Relaxed structures from a DFT study of Ge on N's site in Si3N4 (P63/m)

They can include metastable forms and reference structures, such as a clean host or a free molecule. Learned potentials proposed many of the starting structures, and made any amorphous part.

A periodic cell (GeN95Si72, charge +2, net moment 1 μB), relaxed in HSE06:
168
Lattice="0 -13.173 0 11.4082 -6.5865 0 -3.8027 6.5865 11.6245" pbc="T T T"
N 8.623 -15.341 0.727
Si 5.425 -14.668 0.726
Si 2.499 -14.273 0.742
Si 10.031 -14.332 0.73
N 5.207 -12.958 0.724
N 1.363 -11.203 0.719
N 9.017 -11.165 0.714
Si -0.232 -10.501 0.723
Si 7.406 -10.502 0.723
N -0.003 -8.792 0.726
N 4.829 -8.758 0.728
N 7.614 -8.783 0.716
Si 1.606 -8.18 0.743
Si 6.225 -7.735 0.726
N 8.941 -6.344 0.721
N 5.125 -4.648 0.715
N 1.087 -2.2 0.685
N 3.827 -2.183 0.721
Si 9.179 -8.08 0.767
N 1.482 -6.442 0.753
Si 3.601 -3.878 0.78
N 0.021 -4.4 2.142
N 10.378 -17.587 2.177
Si 7.815 -15.838 2.183
N 6.233 -15.134 2.175
N 2.385 -13.363 2.182
N 10.01 -13.373 2.173
Si 5.191 -12.011 2.179
Si 9.828 -11.651 2.177
Si 2.21 -11.629 2.182
N 3.809 -10.978 2.173
N 6.602 -11 2.171
Si 4.03 -9.266 2.187
N 2.432 -8.596 2.196
N 10.056 -8.538 2.194
N 6.199 -6.791 2.178
Si 1.395 -5.451 2.193
Si 8.963 -5.409 2.196
Si 5.997 -5.072 2.185
N 2.773 -4.394 2.189
N 7.58 -4.378 2.176
Si 0.215 -2.687 2.172
N 8.629 -15.347 3.632
Si 5.397 -14.683 3.627
Si 10.03 -14.325 3.631
N 5.211 -12.962 3.626
N 1.369 -11.199 3.632
N 8.994 -11.194 3.623
Si -0.216 -10.496 3.629
Si 7.404 -10.495 3.628
N 0 -8.781 3.63
N 4.831 -8.762 3.636
N 7.616 -8.778 3.623
Si 1.596 -8.12 3.641
Si 9.203 -8.099 3.648
Si 6.232 -7.74 3.636
N 1.424 -6.389 3.637
N 9.006 -6.375 3.632
N 5.169 -4.617 3.635
N 1.026 -2.18 3.615
N 3.804 -2.188 3.624
Si 2.422 -1.15 3.637
Si 3.591 -3.901 3.652
Si 5.183 -12.011 5.076
Si 2.21 -11.648 5.084
N 3.801 -10.973 5.085
N 6.591 -10.996 5.076
Si 4.018 -9.259 5.088
N 2.43 -8.56 5.092
N -1.411 -6.789 5.082
N 6.202 -6.788 5.086
Si 1.386 -5.432 5.089
Si 8.984 -5.43 5.087
Si -1.588 -5.062 5.081
Si 6.016 -5.065 5.087
N 0.006 -4.391 5.072
N 2.787 -4.406 5.096
N 7.606 -4.388 5.095
Si 0.22 -2.676 5.079
Si 7.82 -2.672 5.086
N -1.363 -1.968 5.087
N 6.237 -1.963 5.073
N 2.391 -0.202 5.084
N -1.026 2.181 5.08
N 8.628 -15.351 6.55
N 5.203 -12.959 6.531
N 1.362 -11.204 6.538
N 8.98 -11.197 6.532
Si -0.215 -10.489 6.52
Si 7.393 -10.497 6.53
N -0.001 -8.775 6.546
N 4.826 -8.759 6.541
N 7.607 -8.781 6.538
Si 1.594 -8.102 6.537
Si 9.202 -8.119 6.535
Si -1.382 -7.737 6.529
Si 6.229 -7.739 6.537
N 1.412 -6.379 6.54
N 9.025 -6.389 6.537
N 5.19 -4.608 6.545
Si 3.602 -3.907 6.544
N 1.032 -2.18 6.531
N 3.813 -2.19 6.543
Si 5.4 -1.508 6.515
Si 2.428 -1.153 6.535
Si 5.161 -11.995 7.968
N 3.777 -10.964 7.996
N 6.578 -11.001 7.984
Si 4.012 -9.251 7.988
N 2.429 -8.549 7.992
N -1.418 -6.777 7.984
N 6.209 -6.787 7.996
Si 1.39 -5.427 7.987
Si 6.024 -5.065 7.992
Si -1.592 -5.043 7.983
N 0.008 -4.393 7.991
N 2.799 -4.414 7.998
N 7.625 -4.399 8.027
Si 0.229 -2.681 7.982
Si 7.819 -2.686 7.994
N -1.368 -2.009 7.978
N 6.252 -1.951 7.969
N 2.396 -0.204 7.991
Si -2.41 1.136 7.98
Si 2.194 1.515 7.986
N -1.032 2.193 7.984
Si 7.374 -10.501 9.439
N 0.024 -8.769 9.448
N 4.82 -8.754 9.443
N 7.603 -8.792 9.442
Si 1.622 -8.083 9.441
Si -1.304 -7.686 9.425
Si 6.228 -7.745 9.439
N 1.405 -6.372 9.442
N -2.439 -4.616 9.446
Si 3.603 -3.916 9.446
N 1.027 -2.173 9.441
Si -2.197 -1.593 9.429
Si 5.376 -1.493 9.398
Si 2.422 -1.149 9.443
N -2.321 0.144 9.42
N 5.138 0.243 9.443
Si -0.202 2.708 9.392
N 5.214 -4.579 9.454
N 3.811 -2.197 9.451
N 1.322 1.938 9.456
N -2.717 4.387 9.482
Si 5.103 -11.963 10.894
N 6.539 -10.975 10.893
N 3.745 -10.937 10.897
Si 4.01 -9.231 10.897
N 2.433 -8.529 10.896
N -1.355 -6.768 10.895
N 6.218 -6.795 10.897
Si 1.389 -5.425 10.896
Si 6.019 -5.075 10.897
Si -1.579 -5.028 10.895
N 7.663 -4.508 10.897
N 0.015 -4.383 10.895
N 2.802 -4.419 10.897
Si 0.231 -2.673 10.897
N -1.374 -2.011 10.898
Ge 7.239 -0.739 10.893
N 2.396 -0.201 10.897
Si -2.442 0.951 10.899
Si 2.183 1.515 10.898
N -1.206 2.348 10.898
Si -2.732 3.402 10.896

A periodic cell (GeN95Si72, charge +3), relaxed in HSE06:
168
Lattice="0 -13.173 0 11.4082 -6.5865 0 -3.8027 6.5865 11.6245" pbc="T T T"
N 8.348 -15.1 0.73
Si 6.518 -14.27 0.674
Si 10.005 -14.25 0.726
Si 2.163 -14.074 0.748
N 5.475 -12.917 0.719
N 8.967 -11.217 0.721
N 1.37 -11.125 0.725
Si -0.237 -10.491 0.729
Si 7.404 -10.481 0.717
N -0.092 -8.775 0.731
N 7.624 -8.787 0.717
N 4.816 -8.733 0.726
Si 1.542 -8.143 0.725
Si 9.208 -8.122 0.723
Si 6.246 -7.761 0.718
N 1.339 -6.422 0.724
N 9.053 -6.397 0.728
N 5.245 -4.886 0.71
Si 3.648 -4.366 0.748
N 1.002 -2.159 0.734
Ge 4.003 -2.195 1.305
N 6.193 -15.128 2.146
N 10.367 -17.558 2.186
Si 7.812 -15.935 2.245
N 9.963 -13.358 2.19
N 2.18 -13.249 2.239
Si 5.218 -11.951 2.194
Si 9.793 -11.63 2.188
Si 2.179 -11.525 2.209
N 3.811 -10.968 2.154
N 6.607 -10.958 2.191
Si 4.008 -9.232 2.174
N 2.391 -8.582 2.18
N 10.028 -8.569 2.185
N 6.257 -6.854 2.2
Si 1.296 -5.513 2.196
Si 9.022 -5.471 2.185
Si 6.06 -5.167 2.191
N 2.781 -4.619 2.203
N -0.012 -4.399 2.174
N 7.623 -4.431 2.161
Si 0.186 -2.694 2.192
N 3.773 -2.191 3.326
N 8.594 -15.336 3.632
Si 5.405 -14.63 3.644
Si 10.013 -14.306 3.646
N 5.203 -12.942 3.62
N 8.979 -11.2 3.644
N -0.041 -8.773 3.638
N 4.808 -8.756 3.631
Si 1.562 -8.136 3.649
Si 9.202 -8.113 3.648
N 9.035 -6.387 3.642
N 5.203 -4.614 3.604
Si 3.587 -4.019 3.607
N 1.011 -2.207 3.636
Si 2.307 -1.094 3.624
N 1.367 -11.108 3.669
Si -0.242 -10.476 3.659
Si 7.407 -10.487 3.655
N 7.619 -8.788 3.662
Si 6.235 -7.773 3.654
N 1.338 -6.42 3.656
Si 5.179 -11.995 5.103
Si 2.201 -11.624 5.097
N 3.796 -10.972 5.081
N 6.584 -10.997 5.091
Si 4 -9.252 5.082
N 2.41 -8.564 5.095
N -1.433 -6.791 5.098
N 6.194 -6.795 5.084
Si 1.359 -5.448 5.087
Si 8.987 -5.436 5.097
Si -1.6 -5.066 5.098
Si 6.019 -5.078 5.086
N -0.006 -4.399 5.089
N 2.783 -4.42 5.06
N 7.601 -4.392 5.069
Si 0.197 -2.69 5.103
Si 7.806 -2.683 5.101
N -1.373 -1.973 5.095
N 6.202 -1.976 5.06
N 2.384 -0.197 5.073
N -1.035 2.189 5.106
N 3.794 -2.196 6.436
N 8.611 -15.341 6.536
N 5.205 -12.968 6.533
N 8.976 -11.202 6.545
Si 7.394 -10.494 6.546
N 4.809 -8.755 6.528
N 7.6 -8.78 6.547
Si 1.582 -8.107 6.548
Si 9.193 -8.106 6.545
Si 6.22 -7.742 6.538
N 1.407 -6.382 6.541
N 9.016 -6.379 6.544
N 5.179 -4.608 6.523
Si 3.592 -3.918 6.518
N 1.019 -2.185 6.538
Si 5.383 -1.516 6.535
Si 2.408 -1.157 6.526
N 1.365 -11.205 6.55
Si -0.219 -10.496 6.562
N -0.011 -8.779 6.579
Si -1.391 -7.737 6.552
Si 5.187 -12.019 7.991
N 3.8 -10.981 7.994
N 6.581 -10.996 7.992
Si 4.005 -9.265 7.966
N 2.41 -8.561 8.01
N -1.41 -6.793 8.012
N 6.187 -6.785 7.983
Si 1.378 -5.423 7.979
Si -1.596 -5.06 7.994
Si 6.019 -5.062 7.978
N -0.003 -4.391 7.999
N 2.786 -4.409 7.97
N 7.609 -4.39 7.987
Si 0.204 -2.674 7.992
Si 7.814 -2.679 7.989
N -1.375 -1.968 7.992
N 6.23 -1.976 7.973
N 2.401 -0.215 7.976
Si -2.421 1.153 7.997
Si 2.212 1.51 7.987
N -1.014 2.18 8.024
Si 7.382 -10.479 9.435
N 4.86 -8.789 9.41
Si 1.568 -8.086 9.449
Si 6.238 -7.728 9.425
N 1.402 -6.367 9.448
N -2.431 -4.567 9.434
N 5.186 -4.609 9.428
Si 3.61 -3.906 9.409
N 1.015 -2.175 9.442
N 3.822 -2.205 9.383
Si -2.214 -1.53 9.438
Si 5.404 -1.528 9.429
Si 2.437 -1.188 9.411
N -2.426 0.189 9.439
N 5.234 0.196 9.438
N -2.783 4.401 9.449
N 7.601 -8.773 9.454
Si -1.402 -7.733 9.464
N 1.399 1.964 9.461
Si -0.197 2.65 9.477
N -0.013 -8.786 9.604
Si 4.037 -9.339 10.79
N 2.504 -8.518 10.849
Si 5.22 -12.055 10.893
N 3.831 -11.013 10.909
N 6.568 -10.972 10.9
N 6.16 -6.777 10.883
N -1.491 -6.711 10.881
Si 1.413 -5.377 10.859
Si -1.6 -4.975 10.883
Si 6.004 -5.047 10.883
N 0.017 -4.38 10.926
N 2.805 -4.375 10.87
N 7.605 -4.394 10.906
Si 7.807 -2.687 10.884
Si 0.211 -2.649 10.9
N -1.397 -1.988 10.905
N 6.232 -1.983 10.89
N 2.466 -0.267 10.862
Si -2.466 1.11 10.892
Si 2.264 1.426 10.86
N -1 2.057 10.908

A periodic cell (GeN95Si72, charge +1), relaxed in HSE06:
168
Lattice="0 -13.173 0 11.4082 -6.5865 0 -3.8027 6.5865 11.6245" pbc="T T T"
N 8.696 -15.4 0.722
Si 5.773 -14.467 0.748
Si 10.049 -14.322 0.728
N 5.382 -12.808 0.716
N 8.954 -11.225 0.725
N 1.386 -11.115 0.722
Si -0.224 -10.483 0.728
Si 7.39 -10.484 0.719
N 0.001 -8.781 0.734
N 7.607 -8.781 0.717
N 4.817 -8.726 0.725
Si 1.588 -8.126 0.728
Si 9.189 -8.118 0.719
Si 6.241 -7.743 0.719
N 1.33 -6.416 0.722
N 9.049 -6.393 0.725
N 5.232 -4.841 0.716
Si 3.599 -4.35 0.748
N 0.798 -2.108 0.716
Si 2.039 -0.94 0.748
Ge 3.804 -2.195 1.137
N 10.407 -17.593 2.191
Si 7.941 -15.882 2.205
N 6.474 -14.994 2.227
N 9.984 -13.387 2.191
N 2.145 -13.243 2.227
Si 5.201 -11.935 2.188
Si 9.781 -11.668 2.183
Si 2.181 -11.527 2.205
N 3.8 -10.939 2.181
N 6.592 -10.931 2.2
Si 4.019 -9.221 2.183
N 9.975 -8.585 2.2
N 2.429 -8.537 2.191
N 6.253 -6.828 2.2
Si 1.29 -5.521 2.205
Si 9.019 -5.455 2.183
Si 6.078 -5.121 2.188
N 2.793 -4.694 2.227
N -0.029 -4.413 2.181
N 7.641 -4.405 2.181
Si 0.132 -2.702 2.188
N 3.804 -2.195 3.27
Si 5.473 -14.644 3.585
N 5.185 -12.943 3.613
N 8.972 -11.215 3.644
N 0.001 -8.781 3.649
N 4.816 -8.746 3.644
N 9.032 -6.382 3.644
N 5.213 -4.603 3.613
Si 3.596 -4.003 3.585
N 1.014 -2.211 3.613
Si 2.342 -1.111 3.585
N 8.711 -15.407 3.673
Si 10.053 -14.32 3.658
N 1.384 -11.098 3.673
Si -0.228 -10.481 3.658
Si 7.403 -10.485 3.654
N 7.607 -8.781 3.681
Si 1.587 -8.131 3.659
Si 9.183 -8.106 3.654
Si 6.233 -7.753 3.655
N 1.316 -6.425 3.673
Si 5.18 -12.008 5.087
Si 2.211 -11.632 5.089
N 3.804 -10.972 5.089
N 6.585 -11 5.093
Si 4.013 -9.255 5.095
N 2.43 -8.554 5.111
N -1.411 -6.792 5.11
N 6.196 -6.788 5.093
Si 1.365 -5.442 5.089
Si 8.993 -5.432 5.095
Si -1.595 -5.07 5.095
Si 6.026 -5.067 5.087
N -0.003 -4.393 5.089
N 2.789 -4.413 5.051
N 7.61 -4.392 5.089
Si 0.206 -2.683 5.087
Si 7.835 -2.683 5.089
N -1.37 -1.97 5.093
N 6.232 -1.965 5.051
N 2.391 -0.207 5.051
N -1.016 2.174 5.11
N 3.804 -2.195 6.425
N 8.622 -15.344 6.546
N 5.207 -12.969 6.528
N 1.374 -11.207 6.546
N 8.98 -11.207 6.544
Si 7.397 -10.498 6.544
N 4.819 -8.758 6.544
N 7.607 -8.781 6.549
Si 9.198 -8.105 6.544
Si 6.225 -7.741 6.544
N 1.415 -6.379 6.546
N 9.02 -6.379 6.544
N 5.18 -4.609 6.528
Si 3.595 -3.915 6.51
N 1.025 -2.179 6.528
Si 5.398 -1.516 6.51
Si 2.419 -1.154 6.51
Si -0.209 -10.5 6.563
N 0.001 -8.781 6.592
Si 1.595 -8.104 6.563
Si -1.382 -7.74 6.563
Si 5.186 -12.017 7.984
N 3.804 -10.979 7.987
N 6.588 -11.004 7.989
Si 4.017 -9.264 7.995
N 2.422 -8.555 8.023
N -1.405 -6.798 8.023
N 6.192 -6.788 7.989
Si 1.383 -5.425 7.987
Si -1.589 -5.062 7.995
Si 6.014 -5.067 7.984
N 0.003 -4.389 7.987
N 2.785 -4.403 7.963
N 7.604 -4.389 7.987
Si 0.211 -2.673 7.984
Si 7.812 -2.677 7.987
N -1.368 -1.966 7.989
N 6.226 -1.973 7.963
N 2.401 -0.208 7.963
Si -2.425 1.155 7.995
Si 2.217 1.517 7.987
N -1.013 2.182 8.023
Si 7.388 -10.488 9.436
N 4.872 -8.799 9.425
Si 6.238 -7.738 9.436
N -2.418 -4.554 9.425
N 5.171 -4.624 9.431
Si 3.603 -3.898 9.407
N 1.016 -2.164 9.431
N 3.804 -2.195 9.356
Si -2.214 -1.531 9.436
Si 5.378 -1.517 9.407
Si 2.43 -1.17 9.407
N -2.45 0.182 9.425
N 5.224 0.204 9.431
N 7.607 -8.781 9.45
Si 1.612 -8.084 9.486
Si -1.408 -7.735 9.486
N 1.402 -6.36 9.455
N 1.397 1.968 9.455
Si -0.2 2.648 9.486
N -2.796 4.394 9.455
N 0.001 -8.781 9.64
Si 5.211 -12.038 10.892
N 3.83 -10.995 10.895
N 6.601 -11.009 10.895
Si 4.095 -9.293 10.884
N 2.573 -8.468 10.883
N 6.181 -6.797 10.896
N -1.557 -6.71 10.883
Si 1.406 -5.354 10.871
Si 5.984 -5.079 10.892
Si -1.602 -4.98 10.884
N 0.004 -4.358 10.895
N 7.577 -4.404 10.895
N 2.793 -4.339 10.861
Si 7.738 -2.692 10.871
Si 0.217 -2.641 10.892
N -1.37 -1.952 10.896
N 6.166 -1.999 10.861
N 2.453 -0.247 10.861
Si -2.489 1.102 10.884
Si 2.267 1.461 10.871
N -1.014 2.007 10.883

A periodic cell (GeN95Si72, net moment 1 μB), relaxed in HSE06:
168
Lattice="0 -13.173 0 11.4082 -6.5865 0 -3.8027 6.5865 11.6245" pbc="T T T"
Si 5.425 -14.682 0.73
Si 10.007 -14.399 0.744
Si 2.495 -14.261 0.747
N 5.233 -12.96 0.728
N 1.371 -11.225 0.728
Si -0.216 -10.531 0.73
Si 7.3 -10.469 0.747
N 0 -8.816 0.729
N 7.576 -8.766 0.729
N 4.805 -8.748 0.728
Si 1.613 -8.204 0.747
Si 9.146 -8.054 0.744
Si 6.199 -7.72 0.73
Si 3.663 -3.894 0.743
N 3.832 -2.179 0.729
N 8.62 -15.419 0.758
N 8.781 -11.329 0.77
N 1.618 -6.49 0.77
N 8.956 -6.343 0.758
N 5.24 -4.585 0.758
N 1.009 -1.94 0.77
Si 9.79 -11.673 2.147
Si 1.411 -5.445 2.147
N 0 -4.391 2.111
Si 0.207 -2.642 2.147
N 10.392 -17.597 2.19
Si 7.81 -15.861 2.211
N 6.24 -15.135 2.191
N 10.019 -13.398 2.165
N 2.48 -13.342 2.211
Si 5.166 -12.023 2.19
Si 2.216 -11.636 2.19
N 3.803 -10.978 2.174
N 6.511 -10.941 2.211
Si 4.026 -9.274 2.19
N 2.417 -8.65 2.211
N 10.006 -8.565 2.165
N 6.184 -6.788 2.191
Si 8.978 -5.42 2.211
Si 6.028 -5.065 2.211
N 2.791 -4.384 2.165
N 7.605 -4.391 2.247
Si 5.398 -14.695 3.641
Si 10.032 -14.331 3.632
N 5.223 -12.972 3.637
N 1.365 -11.21 3.637
N 8.971 -11.213 3.612
Si -0.214 -10.501 3.641
Si 7.383 -10.494 3.634
N -0.001 -8.786 3.637
N 4.82 -8.75 3.637
N 7.602 -8.779 3.637
Si 1.593 -8.119 3.634
Si 9.192 -8.109 3.632
Si 6.224 -7.738 3.641
N 1.422 -6.385 3.612
Si 3.592 -3.907 3.632
N 1.015 -2.163 3.612
N 3.807 -2.195 3.637
Si 2.432 -1.148 3.634
N 8.627 -15.348 3.652
N 9.013 -6.384 3.652
N 5.176 -4.614 3.652
Si 5.184 -12.02 5.082
Si 2.21 -11.653 5.082
N 3.803 -10.978 5.071
N 6.584 -10.997 5.087
Si 4.014 -9.261 5.082
N 2.428 -8.56 5.087
N -1.404 -6.79 5.075
N 6.203 -6.787 5.093
Si 1.382 -5.434 5.066
Si 8.985 -5.437 5.107
Si -1.594 -5.067 5.066
Si 6.01 -5.063 5.107
N 0 -4.391 5.056
N 2.779 -4.408 5.075
N 7.605 -4.391 5.128
Si 0.212 -2.673 5.066
Si 7.821 -2.674 5.107
N -1.376 -1.976 5.075
N 6.232 -1.979 5.093
N 2.396 -0.204 5.087
N -1.027 2.178 5.093
N 5.213 -12.973 6.53
N 1.369 -11.201 6.53
N 8.977 -11.209 6.519
Si -0.213 -10.492 6.539
Si 7.396 -10.501 6.532
N 0.002 -8.78 6.532
N 4.826 -8.758 6.53
N 7.606 -8.785 6.532
Si 1.592 -8.104 6.532
Si 9.201 -8.12 6.532
Si -1.371 -7.732 6.532
Si 6.231 -7.743 6.539
N 1.416 -6.381 6.519
Si 3.578 -3.908 6.532
N 1.015 -2.17 6.519
N 3.8 -2.195 6.532
Si 5.39 -1.525 6.539
Si 2.419 -1.156 6.532
N 8.621 -15.333 6.559
N 9.03 -6.386 6.559
N 5.165 -4.627 6.559
N 3.803 -10.978 7.935
Si 5.176 -12.006 7.967
N 6.592 -11.011 7.981
Si 4.007 -9.274 7.967
N 2.437 -8.545 7.981
N -1.323 -6.754 7.955
N 6.219 -6.811 8.007
Si 1.363 -5.436 7.97
Si 5.987 -5.086 8.024
Si -1.586 -5.049 7.97
N 0 -4.391 7.983
N 2.708 -4.356 7.955
Si 0.223 -2.689 7.97
Si 7.813 -2.642 8.024
N -1.385 -2.064 7.955
N 6.203 -1.981 8.007
N 2.379 -0.204 7.982
Si -2.392 1.141 8.024
Si 2.225 1.52 7.967
N -1.014 2.204 8.006
N 7.606 -4.391 8.061
Si 7.39 -10.531 9.441
N 0.028 -8.765 9.441
N 4.818 -8.831 9.418
N 7.606 -8.816 9.441
Si 1.622 -8.094 9.441
Si 6.205 -7.812 9.428
Si -1.308 -7.673 9.419
N 1.429 -6.373 9.435
N 4.978 -4.744 9.4
N -2.431 -4.638 9.435
Si 3.496 -3.883 9.419
N 1.002 -2.163 9.435
N 3.773 -2.18 9.441
Si -2.188 -1.618 9.419
Si 5.343 -1.468 9.428
Si 2.396 -1.135 9.441
N -2.184 0.096 9.4
N 5.154 0.243 9.418
N 1.437 2.002 9.418
Si -0.14 2.693 9.428
N -2.794 4.648 9.4
Si 5.168 -12.02 10.9
N 3.803 -10.978 10.901
N 6.591 -11.033 10.898
Si 4.022 -9.274 10.9
N 2.456 -8.535 10.898
N 6.017 -6.953 10.899
N -1.326 -6.759 10.896
Si 1.364 -5.435 10.894
Si 5.654 -5.278 10.897
Si -1.586 -5.051 10.894
N 0 -4.391 10.893
N 2.714 -4.356 10.896
Ge 7.606 -4.391 10.896
Si 0.222 -2.687 10.894
Si 7.813 -2.257 10.897
N -1.388 -2.059 10.896
N 6.181 -1.735 10.898
N 2.361 -0.192 10.898
Si -2.059 0.948 10.897
Si 2.218 1.534 10.9
N -0.79 2.1 10.898

A periodic cell (GeN95Si72, net moment 1 μB), relaxed in HSE06:
168
Lattice="0 -13.173 0 11.4082 -6.5865 0 -3.8027 6.5865 11.6245" pbc="T T T"
N 8.609 -15.368 0.729
Si 5.379 -15.264 0.726
Si 10.004 -14.329 0.729
Ge 5.627 -13.135 0.729
N 1.394 -11.199 0.73
N 8.928 -11.206 0.727
Si -0.193 -10.493 0.736
Si 7.348 -10.466 0.727
N -0.013 -8.778 0.73
N 7.604 -8.758 0.728
N 4.807 -8.736 0.724
Si 1.572 -8.097 0.719
Si 9.204 -8.126 0.734
Si 6.222 -7.729 0.725
N 1.355 -6.384 0.712
N 9.077 -6.407 0.74
N 5.209 -4.549 0.723
Si 3.515 -4.053 0.716
N 3.701 -2.365 0.72
N 1.001 -2.175 0.728
Si 2.433 -1.189 0.726
N 10.411 -17.585 2.184
Si 7.857 -15.916 2.207
N 2.431 -13.386 2.167
N 9.977 -13.376 2.182
Si 2.217 -11.656 2.187
Si 9.781 -11.648 2.181
Si 4.002 -9.213 2.186
N 10.028 -8.575 2.192
N 2.417 -8.524 2.168
N 6.19 -6.783 2.175
Si 1.329 -5.459 2.172
Si 9.037 -5.464 2.183
Si 6.043 -5.059 2.193
N 2.772 -4.506 2.19
N -0.027 -4.394 2.172
N 7.655 -4.45 2.174
Si 0.204 -2.681 2.181
N 6.212 -15.421 2.276
N 3.772 -10.919 2.258
N 6.57 -10.836 2.257
Si 5.188 -11.884 2.414
N 8.639 -15.356 3.644
Si 5.406 -14.713 3.649
Si 10.031 -14.324 3.637
N 1.375 -11.217 3.638
N 8.975 -11.191 3.649
Si -0.203 -10.5 3.641
N -0.001 -8.785 3.632
N 4.819 -8.727 3.638
Si 1.585 -8.11 3.627
Si 9.22 -8.096 3.649
Si 6.229 -7.719 3.64
N 1.366 -6.395 3.621
N 9.062 -6.379 3.643
N 5.175 -4.647 3.634
Si 3.597 -3.931 3.614
N 1.027 -2.177 3.624
N 3.807 -2.209 3.614
Si 2.436 -1.16 3.627
Si 7.417 -10.435 3.686
N 7.626 -8.73 3.682
N 5.247 -12.969 3.77
Si 1.38 -5.428 5.048
Si 2.226 -11.652 5.087
N 3.821 -10.975 5.118
N 6.595 -10.961 5.128
Si 4.023 -9.255 5.087
N 2.431 -8.568 5.067
N -1.412 -6.788 5.089
N 6.208 -6.782 5.097
Si 8.998 -5.426 5.086
Si -1.588 -5.061 5.092
Si 6.021 -5.063 5.087
N 0.005 -4.386 5.075
N 2.785 -4.409 5.062
N 7.614 -4.391 5.079
Si 0.225 -2.672 5.084
Si 7.823 -2.676 5.096
N -1.357 -1.971 5.096
N 6.241 -1.975 5.111
N 2.405 -0.204 5.077
N -1.013 2.183 5.091
Si 5.211 -12.01 5.184
N 8.638 -15.352 6.546
N 1.382 -11.198 6.534
Si -0.204 -10.495 6.539
N 0.007 -8.779 6.537
N 4.829 -8.752 6.538
Si 1.6 -8.11 6.517
Si 9.209 -8.102 6.541
Si -1.374 -7.739 6.541
Si 6.233 -7.734 6.545
N 1.425 -6.385 6.475
N 9.023 -6.379 6.531
N 5.183 -4.609 6.532
Si 3.603 -3.896 6.505
N 1.033 -2.168 6.533
N 3.819 -2.184 6.515
Si 2.437 -1.148 6.53
N 5.236 -12.966 6.609
N 8.991 -11.198 6.55
Si 7.41 -10.482 6.572
N 7.619 -8.769 6.563
Si 5.412 -1.517 6.557
Si 1.407 -5.426 7.898
Si 5.199 -12.007 8.038
N 3.812 -10.974 8.013
N 6.594 -10.981 8.015
Si 4.018 -9.258 7.986
N 2.432 -8.566 7.963
N -1.401 -6.794 7.997
N 6.194 -6.785 7.996
Si -1.575 -5.067 7.995
Si 6.015 -5.06 7.987
N 0.019 -4.388 7.965
N 2.79 -4.375 7.95
N 7.609 -4.389 7.984
Si 0.223 -2.668 7.984
Si 7.83 -2.677 7.996
N -1.366 -1.971 7.992
N 6.249 -1.977 8.002
N 2.407 -0.194 7.977
Si -2.425 1.154 7.979
Si 2.219 1.524 7.984
N -1.017 2.17 7.986
N 1.443 -6.384 9.312
N 0.001 -8.799 9.449
N 4.835 -8.766 9.439
Si 1.6 -8.129 9.426
Si -1.368 -7.749 9.447
Si 6.229 -7.736 9.446
N -2.426 -4.63 9.446
N 5.171 -4.604 9.431
Si 3.613 -3.847 9.392
N 1.018 -2.14 9.433
N 3.823 -2.143 9.398
Si -2.216 -1.519 9.434
Si 5.418 -1.511 9.445
Si 2.426 -1.131 9.434
N -2.436 0.195 9.418
N 1.371 1.939 9.435
Si -0.208 2.651 9.439
Si 7.407 -10.496 9.46
N 7.607 -8.782 9.456
N 5.262 0.206 9.469
N -2.775 4.405 9.456
Si 1.386 -5.298 10.667
N 2.408 -8.835 10.799
N -0.03 -4.333 10.824
N 2.767 -4.249 10.821
Si 5.235 -12.049 10.924
N 3.852 -11.035 10.913
N 6.609 -10.997 10.914
Si 4.054 -9.328 10.874
N -1.372 -6.801 10.908
N 6.175 -6.788 10.901
Si -1.584 -5.07 10.896
Si 5.978 -5.061 10.898
N 7.578 -4.395 10.894
Si 7.81 -2.683 10.9
Si 0.2 -2.626 10.885
N 6.226 -1.99 10.901
N -1.384 -1.934 10.895
N 2.387 -0.196 10.899
Si -2.474 1.127 10.873
Si 2.24 1.529 10.878
N -1.031 2.079 10.865
